Relaxed point defects in NiCo3Rh4Ga8 (Pm-3m)

Each is one defect in a periodic cell, named by the atoms that it adds and removes. Nearby atoms may have rearranged, and its site needn't be the most stable one. Unless it was free, the lattice is the bulk crystal's, which may come from another functional.

One interstitial H atom (Co6Ga16HNi2Rh8, net moment 1.7 μB), relaxed in r2SCAN with the lattice free:
33
Lattice="-5.9182 -5.9361 0 0 0 -11.8088 5.9182 0 17.7132" pbc="T T T"
Ga -4.398 -4.441 -10.27
Ga -1.483 -1.516 -10.299
Ga -4.426 -4.459 -7.367
Co -2.94 -2.977 -5.881
Ga -4.426 -4.459 -4.395
Ga -1.485 -4.459 -1.463
Ga -4.398 -4.441 -1.493
Ga -1.483 -1.516 -1.463
Ga 1.49 -1.516 -1.463
Rh -2.982 -5.93 0.023
Rh 0.004 -3.034 0.023
Ni 0.004 -0.196 0.023
Ga -1.485 -4.459 1.509
Ga 1.49 -1.516 1.51
Co 0.004 -2.978 2.99
Co 2.963 -0.008 2.975
Ga -1.513 -4.441 4.412
Ga 1.5 -1.465 4.432
Rh -2.928 -5.93 5.928
H 0.004 -4.523 5.928
Co 2.948 -2.977 5.928
Rh 0.004 -2.857 5.928
Ga -1.513 -4.441 7.443
Ga 1.5 -1.465 7.423
Rh 0.004 -5.929 8.856
Co 0.004 -2.978 8.865
Rh 2.963 -2.954 8.88
Co 2.963 -0.008 8.88
Ga 4.426 -1.465 10.337
Ni 0.004 -5.921 11.832
Ga 4.426 -1.465 13.327
Rh 0.004 -5.929 14.808
Rh 2.963 -2.954 14.784
